Relaxed point defects in AgIn3Te2Se3 (P1)

Each is one defect in a periodic cell, named by the atoms that it adds and removes. Nearby atoms may have rearranged, and its site needn't be the most stable one. Unless it was free, the lattice is the bulk crystal's, which may come from another functional.

One Ag vacancy (Ag6In21Se21Te14, net moment 0.6 μB), relaxed in r2SCAN+rVV10:
62
Lattice="-9.0779 6.7776 0.0686 -0.0342 -0.1159 -13.3971 6.0948 -20.2563 6.5583" pbc="T T T"
Se -7.625 4.826 -12.65
Se -1.391 0.596 -11.553
In -2.99 -1.282 -10.754
Se -1.46 -3.371 -10.044
Ag -3.105 -5.46 -9.406
Ag -6.133 1.324 -9.363
Te -1.246 -7.313 -8.496
Te -4.29 -0.544 -8.439
In -2.918 -9.448 -7.98
In -5.985 -2.668 -7.973
In 0.081 -2.669 -7.977
Te -1.648 -11.779 -7.25
Te -4.704 -4.987 -7.216
Te 1.346 -5.002 -7.232
Se 4.523 -15.441 -6.107
Se 1.475 -8.672 -6.07
Se -1.554 -1.879 -6.024
In 3.184 -17.611 -5.429
In 0.186 -10.877 -5.372
In -2.911 -4.041 -5.312
In -5.897 2.681 -5.294
Se -1.37 -6.088 -4.919
Se -4.371 0.645 -4.841
Se 1.725 -12.8 -4.698
In 0.122 -14.717 -4.139
In 0.091 -1.199 -4.065
In -2.964 -7.931 -4.028
In -5.943 -1.257 -4.025
Se 1.606 -16.838 -3.41
Se -1.453 -10.043 -3.386
Se -4.52 -3.387 -3.304
Se -7.491 3.469 -3.283
Ag -3.065 -12.159 -2.76
Ag -0.085 -5.402 -2.735
Ag -3.083 1.358 -2.664
Te -4.498 -7.024 -1.931
Te -1.227 -14.016 -1.823
Te 1.78 -7.244 -1.82
Te -1.228 -0.495 -1.744
In 3.169 -16.063 -1.362
In 0.153 -9.427 -1.346
In -2.947 -2.62 -1.321
In -5.961 4.161 -1.208
Te 1.551 -11.73 -0.808
Te 4.397 -18.424 -0.647
Te -1.684 -4.951 -0.536
Te -4.689 1.829 -0.473
Se 1.497 -15.372 0.615
Se -1.515 -8.618 0.579
Se -4.566 -1.856 0.669
In 3.157 -10.823 1.24
In -2.845 -10.777 1.302
In 0.151 -4.021 1.322
Se -1.292 -12.799 1.739
Se -4.373 -6.062 1.826
Se 1.686 -6.05 1.789
In 3.116 -14.702 2.599
In 0.081 -7.924 2.577
Se 4.659 -16.797 3.269
Se 1.597 -10.027 3.272
Ag -0.029 -12.128 3.942
Te 1.821 -13.959 4.922
